Relaxed structures from a DFT study of these cases:
- a bilayer of α-In2Se3-type In2S3 (fourfold side down) in AbBcA BcCaB stacking; sites lettered from the bottom, anions in capitals
- a bilayer of α-In2Se3-type In2S3 (fourfold side down) in AbBcA CaAbC stacking; sites lettered from the bottom, anions in capitals
- a bilayer of α-In2Se3-type In2S3 (fourfold side down) midway between AbBcA BcCaB and AbBcA CaAbC stacking; sites lettered from the bottom, anions in capitals
- a bilayer of α-In2Se3-type In2S3 (fourfold side down) in AbBcA AbBcA stacking; sites lettered from the bottom, anions in capitals
- a bilayer of α-In2Se3-type In2S3 (fourfold side down) sliding from AbBcA BcCaB to AbBcA CaAbC stacking; sites lettered from the bottom, anions in capitals
- a bilayer of α-In2Se3-type In2S3 (fourfold side down) with its upper layer shifted 1/6 of the cell's long diagonal from AbBcA AbBcA stacking; sites lettered from the bottom, anions in capitals
- a bilayer of α-In2Se3-type In2S3 (fourfold side down) with its upper layer shifted 5/12 of the cell's long diagonal from AbBcA AbBcA stacking; sites lettered from the bottom, anions in capitals
- a bilayer of α-In2Se3-type In2S3 (fourfold side down) with its upper layer shifted 7/12 of the cell's long diagonal from AbBcA AbBcA stacking; sites lettered from the bottom, anions in capitals

They can include metastable forms, forms that only their symmetry keeps from distorting, and reference structures, such as a clean host or a free molecule. Many lattices were held, and may come from another functional.

A free-standing sheet (4 In and 6 S atoms), relaxed in r2SCAN+rVV10:
10
Lattice="3.3495 -1.9338 0 3.3495 1.9338 0 0 0 30" pbc="T T F"
S 0 0 6.744
In 2.233 0 7.89
S 2.233 0 10.275
In 4.466 0 11.903
S 0 0 13.107
S 0 0 16.894
In 2.233 0 18.04
S 2.233 0 20.424
In 4.466 0 22.053
S 0 0 23.256

A free-standing sheet (4 In and 6 S atoms), relaxed in r2SCAN+rVV10 with the layers' lateral shift held:
10
Lattice="3.3495 -1.9338 0 3.3495 1.9338 0 0 0 30" pbc="T T F"
S 0.125 0 6.974
In 2.365 0 8.12
S 2.19 0 10.499
In 4.363 0 12.13
S 6.589 0 13.334
S 1.256 0 16.671
In 3.49 0 17.815
S 3.29 0 20.192
In 5.47 0 21.824
S 1.008 0 23.027

A free-standing sheet (4 In and 6 S atoms), relaxed in r2SCAN+rVV10:
10
Lattice="3.3495 -1.9338 0 3.3495 1.9338 0 0 0 30" pbc="T T F"
S 0 0 7.147
In 2.233 0 8.293
S 2.233 0 10.678
In 4.466 0 12.305
S 0 0 13.508
S 2.233 0 16.494
In 4.466 0 17.637
S 4.466 0 20.021
In 0 0 21.65
S 2.233 0 22.853

A free-standing sheet (4 In and 6 S atoms), relaxed in r2SCAN+rVV10 with the layers' lateral shift held:
10
Lattice="3.3495 -1.9338 0 3.3495 1.9338 0 0 0 30" pbc="T T F"
S 6.622 0 7.119
In 2.151 0 8.265
S 2.264 0 10.647
In 4.529 0 12.276
S 0.066 0 13.479
S 2.722 0 16.524
In 4.955 0 17.667
S 5.055 0 20.049
In 0.613 0 21.679
S 2.844 0 22.882

A free-standing sheet (4 In and 6 S atoms), relaxed in r2SCAN+rVV10 with the layers' lateral shift held:
10
Lattice="3.3495 -1.9338 0 3.3495 1.9338 0 0 0 30" pbc="T T F"
S 6.698 0 7.065
In 2.232 0 8.211
S 2.232 0 10.595
In 4.466 0 12.223
S 0.003 0 13.426
S 3.363 0 16.577
In 5.6 0 17.719
S 5.574 0 20.103
In 1.105 0 21.732
S 3.339 0 22.936

A free-standing sheet (4 In and 6 S atoms), relaxed in r2SCAN+rVV10 with the layers' lateral shift held:
10
Lattice="3.3495 -1.9338 0 3.3495 1.9338 0 0 0 30" pbc="T T F"
S 0.043 0 7.101
In 2.279 0 8.247
S 2.216 0 10.631
In 4.43 0 12.259
S 6.662 0 13.46
S 3.979 0 16.543
In 6.215 0 17.684
S 6.108 0 20.066
In 1.617 0 21.696
S 3.852 0 22.9

A free-standing sheet (4 In and 6 S atoms), relaxed in r2SCAN+rVV10:
10
Lattice="3.3495 -1.9338 0 3.3495 1.9338 0 0 0 30" pbc="T T F"
S 0 0 7.128
In 2.233 0 8.274
S 2.233 0 10.658
In 4.466 0 12.286
S 0 0 13.487
S 4.466 0 16.516
In 0 0 17.656
S 0 0 20.04
In 2.233 0 21.669
S 4.466 0 22.872

A free-standing sheet (4 In and 6 S atoms), relaxed in r2SCAN+rVV10 with the layers' lateral shift held:
10
Lattice="3.3495 -1.9338 0 3.3495 1.9338 0 0 0 30" pbc="T T F"
S 0.02 0 7.245
In 2.254 0 8.392
S 2.226 0 10.775
In 4.45 0 12.404
S 6.682 0 13.603
S 4.371 0 16.632
In 6.584 0 17.807
S 1.665 0 19.649
In 4.318 0 21.443
S 6.51 0 22.636

A free-standing sheet (4 In and 6 S atoms), relaxed in rev-vdW-DF2:
10
Lattice="3.3693 -1.9453 0 3.3693 1.9453 0 0 0 31" pbc="T T F"
S 0 0 7.24
In 2.246 0 8.402
S 2.246 0 10.811
In 4.492 0 12.432
S 0 0 13.659
S 0 0 17.345
In 2.246 0 18.507
S 2.246 0 20.915
In 4.492 0 22.538
S 0 0 23.763

A free-standing sheet (4 In and 6 S atoms), relaxed in rev-vdW-DF2 with the layers' lateral shift held:
10
Lattice="3.3693 -1.9453 0 3.3693 1.9453 0 0 0 31" pbc="T T F"
S 0.143 0 7.477
In 2.396 0 8.64
S 2.199 0 11.042
In 4.375 0 12.667
S 6.61 0 13.894
S 1.279 0 17.114
In 3.524 0 18.275
S 3.305 0 20.675
In 5.491 0 22.302
S 1.002 0 23.527

A free-standing sheet (4 In and 6 S atoms), relaxed in rev-vdW-DF2:
10
Lattice="3.3693 -1.9453 0 3.3693 1.9453 0 0 0 31" pbc="T T F"
S 0 0 7.648
In 2.246 0 8.81
S 2.246 0 11.22
In 4.492 0 12.839
S 0 0 14.066
S 2.246 0 16.939
In 4.492 0 18.098
S 4.492 0 20.508
In 0 0 22.13
S 2.246 0 23.355

A free-standing sheet (4 In and 6 S atoms), relaxed in rev-vdW-DF2 with the layers' lateral shift held:
10
Lattice="3.3693 -1.9453 0 3.3693 1.9453 0 0 0 31" pbc="T T F"
S 6.657 0 7.614
In 2.16 0 8.776
S 2.278 0 11.183
In 4.558 0 12.804
S 0.07 0 14.031
S 2.73 0 16.974
In 4.978 0 18.134
S 5.087 0 20.541
In 0.623 0 22.165
S 2.867 0 23.39

A free-standing sheet (4 In and 6 S atoms), relaxed in rev-vdW-DF2 with the layers' lateral shift held:
10
Lattice="3.3693 -1.9453 0 3.3693 1.9453 0 0 0 31" pbc="T T F"
S 6.732 0 7.558
In 2.24 0 8.72
S 2.247 0 11.129
In 4.496 0 12.748
S 0.008 0 13.975
S 3.374 0 17.03
In 5.623 0 18.188
S 5.611 0 20.598
In 1.119 0 22.22
S 3.365 0 23.445

A free-standing sheet (4 In and 6 S atoms), relaxed in rev-vdW-DF2 with the layers' lateral shift held:
10
Lattice="3.3693 -1.9453 0 3.3693 1.9453 0 0 0 31" pbc="T T F"
S 0.03 0 7.574
In 2.278 0 8.736
S 2.235 0 11.145
In 4.467 0 12.765
S 6.712 0 13.991
S 3.999 0 17.014
In 6.248 0 18.173
S 6.146 0 20.58
In 1.63 0 22.203
S 3.878 0 23.429

A free-standing sheet (4 In and 6 S atoms), relaxed in rev-vdW-DF2:
10
Lattice="3.3693 -1.9453 0 3.3693 1.9453 0 0 0 31" pbc="T T F"
S 0 0 7.591
In 2.246 0 8.753
S 2.246 0 11.163
In 4.492 0 12.782
S 0 0 14.008
S 4.492 0 16.996
In 0 0 18.154
S 0 0 20.564
In 2.246 0 22.187
S 4.492 0 23.412

A free-standing sheet (4 In and 6 S atoms), relaxed in rev-vdW-DF2 with the layers' lateral shift held:
10
Lattice="3.3693 -1.9453 0 3.3693 1.9453 0 0 0 31" pbc="T T F"
S 0.015 0 7.719
In 2.261 0 8.884
S 2.242 0 11.291
In 4.481 0 12.915
S 6.725 0 14.136
S 4.397 0 17.105
In 6.621 0 18.301
S 1.671 0 20.149
In 4.346 0 21.95
S 6.55 0 23.161

A free-standing sheet (4 In and 6 S atoms), relaxed in optB86b-vdW:
10
Lattice="3.3621 -1.9411 0 3.3621 1.9411 0 0 0 31" pbc="T T F"
S 0 0 7.238
In 2.241 0 8.404
S 2.241 0 10.811
In 4.483 0 12.432
S 0 0 13.661
S 0 0 17.342
In 2.241 0 18.508
S 2.241 0 20.914
In 4.483 0 22.537
S 0 0 23.764

A free-standing sheet (4 In and 6 S atoms), relaxed in optB86b-vdW with the layers' lateral shift held:
10
Lattice="3.3621 -1.9411 0 3.3621 1.9411 0 0 0 31" pbc="T T F"
S 0.149 0 7.476
In 2.398 0 8.643
S 2.19 0 11.041
In 4.361 0 12.667
S 6.591 0 13.896
S 1.285 0 17.112
In 3.527 0 18.277
S 3.292 0 20.673
In 5.472 0 22.3
S 0.993 0 23.527

A free-standing sheet (4 In and 6 S atoms), relaxed in optB86b-vdW:
10
Lattice="3.3621 -1.9411 0 3.3621 1.9411 0 0 0 31" pbc="T T F"
S 0 0 7.642
In 2.241 0 8.808
S 2.241 0 11.215
In 4.483 0 12.834
S 0 0 14.063
S 2.241 0 16.941
In 4.483 0 18.104
S 4.483 0 20.511
In 0 0 22.133
S 2.241 0 23.361

A free-standing sheet (4 In and 6 S atoms), relaxed in optB86b-vdW with the layers' lateral shift held:
10
Lattice="3.3621 -1.9411 0 3.3621 1.9411 0 0 0 31" pbc="T T F"
S 6.635 0 7.608
In 2.147 0 8.774
S 2.278 0 11.178
In 4.554 0 12.8
S 0.075 0 14.029
S 2.719 0 16.976
In 4.961 0 18.14
S 5.08 0 20.544
In 0.626 0 22.168
S 2.864 0 23.395

A free-standing sheet (4 In and 6 S atoms), relaxed in optB86b-vdW with the layers' lateral shift held:
10
Lattice="3.3621 -1.9411 0 3.3621 1.9411 0 0 0 31" pbc="T T F"
S 6.716 0 7.552
In 2.233 0 8.719
S 2.243 0 11.125
In 4.488 0 12.745
S 0.009 0 13.973
S 3.368 0 17.031
In 5.613 0 18.194
S 5.598 0 20.6
In 1.116 0 22.222
S 3.357 0 23.45

A free-standing sheet (4 In and 6 S atoms), relaxed in optB86b-vdW with the layers' lateral shift held:
10
Lattice="3.3621 -1.9411 0 3.3621 1.9411 0 0 0 31" pbc="T T F"
S 0.036 0 7.573
In 2.279 0 8.739
S 2.228 0 11.145
In 4.453 0 12.765
S 6.694 0 13.993
S 3.995 0 17.013
In 6.24 0 18.174
S 6.13 0 20.579
In 1.622 0 22.202
S 3.866 0 23.43

A free-standing sheet (4 In and 6 S atoms), relaxed in optB86b-vdW:
10
Lattice="3.3621 -1.9411 0 3.3621 1.9411 0 0 0 31" pbc="T T F"
S 0 0 7.591
In 2.241 0 8.757
S 2.241 0 11.164
In 4.483 0 12.783
S 0 0 14.011
S 4.483 0 16.993
In 0 0 18.155
S 0 0 20.562
In 2.241 0 22.185
S 4.483 0 23.412

A free-standing sheet (4 In and 6 S atoms), relaxed in optB86b-vdW with the layers' lateral shift held:
10
Lattice="3.3621 -1.9411 0 3.3621 1.9411 0 0 0 31" pbc="T T F"
S 0.018 0 7.716
In 2.26 0 8.885
S 2.236 0 11.29
In 4.469 0 12.914
S 6.708 0 14.137
S 4.378 0 17.109
In 6.598 0 18.308
S 1.679 0 20.147
In 4.34 0 21.946
S 6.54 0 23.16

A free-standing sheet (4 In and 6 S atoms), relaxed in LDA:
10
Lattice="3.3121 -1.9122 0 3.3121 1.9122 0 0 0 30" pbc="T T F"
S 0 0 6.861
In 2.208 0 8.008
S 2.208 0 10.383
In 4.416 0 11.969
S 0 0 13.182
S 0 0 16.822
In 2.208 0 17.969
S 2.208 0 20.345
In 4.416 0 21.932
S 0 0 23.142

A free-standing sheet (4 In and 6 S atoms), relaxed in LDA with the layers' lateral shift held:
10
Lattice="3.3121 -1.9122 0 3.3121 1.9122 0 0 0 30" pbc="T T F"
S 0.094 0 7.076
In 2.306 0 8.223
S 2.175 0 10.595
In 4.341 0 12.182
S 6.541 0 13.396
S 1.204 0 16.61
In 3.41 0 17.757
S 3.269 0 20.129
In 5.442 0 21.718
S 1.028 0 22.928

A free-standing sheet (4 In and 6 S atoms), relaxed in LDA:
10
Lattice="3.3121 -1.9122 0 3.3121 1.9122 0 0 0 30" pbc="T T F"
S 0 0 7.314
In 2.208 0 8.46
S 2.208 0 10.837
In 4.416 0 12.42
S 0 0 13.636
S 2.208 0 16.369
In 4.416 0 17.516
S 4.416 0 19.893
In 0 0 21.479
S 2.208 0 22.69

A free-standing sheet (4 In and 6 S atoms), relaxed in LDA with the layers' lateral shift held:
10
Lattice="3.3121 -1.9122 0 3.3121 1.9122 0 0 0 30" pbc="T T F"
S 6.551 0 7.272
In 2.132 0 8.418
S 2.236 0 10.792
In 4.474 0 12.377
S 0.063 0 13.593
S 2.699 0 16.413
In 4.909 0 17.56
S 4.994 0 19.935
In 0.6 0 21.522
S 2.806 0 22.733

A free-standing sheet (4 In and 6 S atoms), relaxed in LDA with the layers' lateral shift held:
10
Lattice="3.3121 -1.9122 0 3.3121 1.9122 0 0 0 30" pbc="T T F"
S 6.612 0 7.204
In 2.195 0 8.351
S 2.212 0 10.727
In 4.425 0 12.311
S 0.013 0 13.525
S 3.329 0 16.48
In 5.541 0 17.626
S 5.509 0 20.002
In 1.09 0 21.589
S 3.299 0 22.799

A free-standing sheet (4 In and 6 S atoms), relaxed in LDA with the layers' lateral shift held:
10
Lattice="3.3121 -1.9122 0 3.3121 1.9122 0 0 0 30" pbc="T T F"
S 0.035 0 7.233
In 2.244 0 8.38
S 2.194 0 10.755
In 4.388 0 12.34
S 6.595 0 13.553
S 3.926 0 16.453
In 6.137 0 17.598
S 6.042 0 19.972
In 1.607 0 21.56
S 3.817 0 22.77

A free-standing sheet (4 In and 6 S atoms), relaxed in LDA:
10
Lattice="3.3121 -1.9122 0 3.3121 1.9122 0 0 0 30" pbc="T T F"
S 0 0 7.261
In 2.208 0 8.407
S 2.208 0 10.784
In 4.416 0 12.367
S 0 0 13.58
S 4.416 0 16.426
In 0 0 17.569
S 0 0 19.945
In 2.208 0 21.532
S 4.416 0 22.742

A free-standing sheet (4 In and 6 S atoms), relaxed in LDA with the layers' lateral shift held:
10
Lattice="3.3121 -1.9122 0 3.3121 1.9122 0 0 0 30" pbc="T T F"
S 6.496 0 7.107
In 2.074 0 8.254
S 2.261 0 10.623
In 4.519 0 12.211
S 0.106 0 13.424
S 5.332 0 16.586
In 0.911 0 17.733
S 1.194 0 20.093
In 3.461 0 21.686
S 5.663 0 22.896

A free-standing sheet (4 In and 6 S atoms), relaxed in r2SCAN+rVV10 with the layers' lateral shift held:
10
Lattice="3.3495 -1.9338 0 3.3495 1.9338 0 0 0 30" pbc="T T F"
S 3.356 1.835 7.045
In 2.239 -0.105 8.191
S 2.227 0.038 10.572
In 4.461 0.081 12.202
S 3.348 -1.849 13.405
S 3.388 0.349 16.6
In 5.625 0.346 17.743
S 5.561 0.545 20.12
In 1.086 0.591 21.752
S 3.32 0.587 22.955
